Relaxed structures: Ga2Al

One point defect at a time was put into Ga2Al: Ga-on-Al antisite; Ga vacancy; Al interstitial. The perfect cell has 54 atoms. Its lattice was held, and the atoms relaxed.

Ga2Al (P4/mmm), relaxed in r2SCAN (our DFT code):
{"group": "P4/mmm", "cell": {"a": 2.981, "c": 6.049}, "sites": [["Al", "1c", 0.5, 0.5, 0], ["Ga", "2g", 0, 0, 0.2921]]}

Ga2Al (P4/mmm), relaxed in PBEsol (GPAW):
{"group": "P4/mmm", "cell": {"a": 2.985, "c": 6.119}, "sites": [["Al", "1c", 0.5, 0.5, 0], ["Ga", "2g", 0, 0, 0.2937]]}

Ga2Al (P4/mmm), relaxed in PBEsol+D3(BJ) (our DFT code):
{"group": "P4/mmm", "cell": {"a": 2.923, "c": 6.015}, "sites": [["Al", "1c", 0.5, 0.5, 0], ["Ga", "2g", 0, 0, 0.2949]]}

A neutral Ga-on-Al antisite in Ga2Al (P4/mmm), 54-atom cell, relaxed in r2SCAN (our DFT code):
{"group": "I4/mmm", "cell": {"a": 12.648, "c": 12.098}, "sites": [["Al", "2b", 0, 0, 0.5], ["Al", "8h", 0.1666, 0.1666, 0.5], ["Al", "8h", 0.1679, 0.1679, 0], ["Al", "8i", 0, 0.3343, 0], ["Al", "8j", 0, 0.3332, 0.5], ["Ga", "2a", 0, 0, 0], ["Ga", "8g", 0, 0.5, 0.1462], ["Ga", "16n", 0, 0.1661, 0.3541], ["Ga", "16n", 0, 0.1693, 0.1461], ["Ga", "32o", 0.1656, 0.3327, 0.3538]]}

A neutral Ga-on-Al antisite in Ga2Al (P4/mmm), 54-atom cell, relaxed in PBEsol (GPAW):
{"group": "I4/mmm", "cell": {"a": 12.665, "c": 12.239}, "sites": [["Al", "2b", 0, 0, 0.5], ["Al", "8h", 0.1665, 0.1665, 0.5], ["Al", "8h", 0.1677, 0.1677, 0], ["Al", "8i", 0, 0.3339, 0], ["Al", "8j", 0, 0.3333, 0.5], ["Ga", "2a", 0, 0, 0], ["Ga", "8g", 0, 0.5, 0.1469], ["Ga", "16n", 0, 0.1662, 0.3532], ["Ga", "16n", 0, 0.1686, 0.1468], ["Ga", "32o", 0.1657, 0.3327, 0.3531]]}

A neutral Ga-on-Al antisite in Ga2Al (P4/mmm), 54-atom cell, relaxed in PBEsol+D3(BJ) (our DFT code):
{"group": "I4/mmm", "cell": {"a": 12.4, "c": 12.031}, "sites": [["Al", "2b", 0, 0, 0.5], ["Al", "8h", 0.1667, 0.1667, 0.5], ["Al", "8h", 0.1674, 0.1674, 0], ["Al", "8i", 0, 0.3339, 0], ["Al", "8j", 0, 0.3333, 0.5], ["Ga", "2a", 0, 0, 0], ["Ga", "8g", 0, 0.5, 0.1475], ["Ga", "16n", 0, 0.1662, 0.3528], ["Ga", "16n", 0, 0.1688, 0.1477], ["Ga", "32o", 0.1657, 0.3328, 0.3525]]}

A neutral Ga vacancy in Ga2Al (P4/mmm), 54-atom cell, relaxed in r2SCAN (our DFT code):
{"group": "I4mm", "cell": {"a": 12.648, "c": 12.098}, "sites": [["Al", "4b", 0, 0.5, 0.0019], ["Al", "8d", 0, 0.1616, 0.9962], ["Al", "8d", 0, 0.1651, 0.4974], ["Al", "16e", 0.1659, 0.3312, 0.5012], ["Ga", "2a", 0, 0, 0.1448], ["Ga", "2a", 0, 0, 0.3524], ["Ga", "2a", 0, 0, 0.6602], ["Ga", "8c", 0.1613, 0.1613, 0.6478], ["Ga", "8c", 0.1648, 0.1648, 0.8551], ["Ga", "8c", 0.1681, 0.1681, 0.1456], ["Ga", "8c", 0.1688, 0.1688, 0.3522], ["Ga", "8d", 0, 0.329, 0.1445], ["Ga", "8d", 0, 0.3315, 0.6469], ["Ga", "8d", 0, 0.3325, 0.8554], ["Ga", "8d", 0, 0.334, 0.3533]]}

A neutral Ga vacancy in Ga2Al (P4/mmm), 54-atom cell, relaxed in PBEsol (GPAW):
{"group": "I4mm", "cell": {"a": 12.665, "c": 12.239}, "sites": [["Al", "4b", 0, 0.5, 0.498], ["Al", "8d", 0, 0.1604, 0.9954], ["Al", "8d", 0, 0.1622, 0.5039], ["Al", "16e", 0.1668, 0.3322, 0.4989], ["Ga", "2a", 0, 0, 0.1479], ["Ga", "2a", 0, 0, 0.3537], ["Ga", "2a", 0, 0, 0.6843], ["Ga", "8c", 0.1634, 0.1634, 0.853], ["Ga", "8c", 0.1654, 0.1654, 0.648], ["Ga", "8c", 0.1667, 0.1667, 0.3526], ["Ga", "8c", 0.1675, 0.1675, 0.1465], ["Ga", "8d", 0, 0.3291, 0.1443], ["Ga", "8d", 0, 0.3295, 0.3522], ["Ga", "8d", 0, 0.3323, 0.8524], ["Ga", "8d", 0, 0.3339, 0.6456]]}

A neutral Ga vacancy in Ga2Al (P4/mmm), 54-atom cell, relaxed in PBEsol+D3(BJ) (our DFT code):
{"group": "I4mm", "cell": {"a": 12.4, "c": 12.031}, "sites": [["Al", "4b", 0, 0.5, 0.4904], ["Al", "8d", 0, 0.1607, 0.9998], ["Al", "8d", 0, 0.1613, 0.5089], ["Al", "16e", 0.1669, 0.3319, 0.9957], ["Ga", "2a", 0, 0, 0.1524], ["Ga", "2a", 0, 0, 0.3573], ["Ga", "2a", 0, 0, 0.71], ["Ga", "8c", 0.1578, 0.1578, 0.8519], ["Ga", "8c", 0.1652, 0.1652, 0.3535], ["Ga", "8c", 0.1674, 0.1674, 0.6486], ["Ga", "8c", 0.1693, 0.1693, 0.1487], ["Ga", "8d", 0, 0.3261, 0.3498], ["Ga", "8d", 0, 0.3291, 0.8483], ["Ga", "8d", 0, 0.3327, 0.1431], ["Ga", "8d", 0, 0.337, 0.6429]]}

A neutral Al interstitial in Ga2Al (P4/mmm), 54-atom cell, relaxed in r2SCAN (our DFT code):
{"group": "I4/mmm", "cell": {"a": 12.648, "c": 12.098}, "sites": [["Al", "2b", 0, 0, 0.5], ["Al", "4e", 0, 0, 0.2646], ["Al", "16m", 0.1676, 0.1676, 0.2469], ["Al", "16n", 0, 0.3374, 0.2422], ["Ga", "8g", 0, 0.5, 0.1024], ["Ga", "16n", 0, 0.1613, 0.1052], ["Ga", "16n", 0, 0.1842, 0.3919], ["Ga", "32o", 0.1649, 0.3316, 0.3964]]}

A neutral Al interstitial in Ga2Al (P4/mmm), 54-atom cell, relaxed in PBEsol (GPAW):
{"group": "I4/mmm", "cell": {"a": 12.665, "c": 12.239}, "sites": [["Al", "2b", 0, 0, 0.5], ["Al", "4e", 0, 0, 0.2662], ["Al", "16m", 0.1669, 0.1669, 0.2491], ["Al", "16n", 0, 0.3378, 0.2434], ["Ga", "8g", 0, 0.5, 0.1017], ["Ga", "16n", 0, 0.1612, 0.1045], ["Ga", "16n", 0, 0.186, 0.3937], ["Ga", "32o", 0.1669, 0.3326, 0.103]]}

A neutral Al interstitial in Ga2Al (P4/mmm), 54-atom cell, relaxed in PBEsol+D3(BJ) (our DFT code):
{"group": "I4/mmm", "cell": {"a": 12.4, "c": 12.031}, "sites": [["Al", "2b", 0, 0, 0.5], ["Al", "4e", 0, 0, 0.2657], ["Al", "16m", 0.1669, 0.1669, 0.2493], ["Al", "16n", 0, 0.3375, 0.2437], ["Ga", "8g", 0, 0.5, 0.1013], ["Ga", "16n", 0, 0.1613, 0.104], ["Ga", "16n", 0, 0.1862, 0.3943], ["Ga", "32o", 0.1667, 0.3324, 0.1025]]}
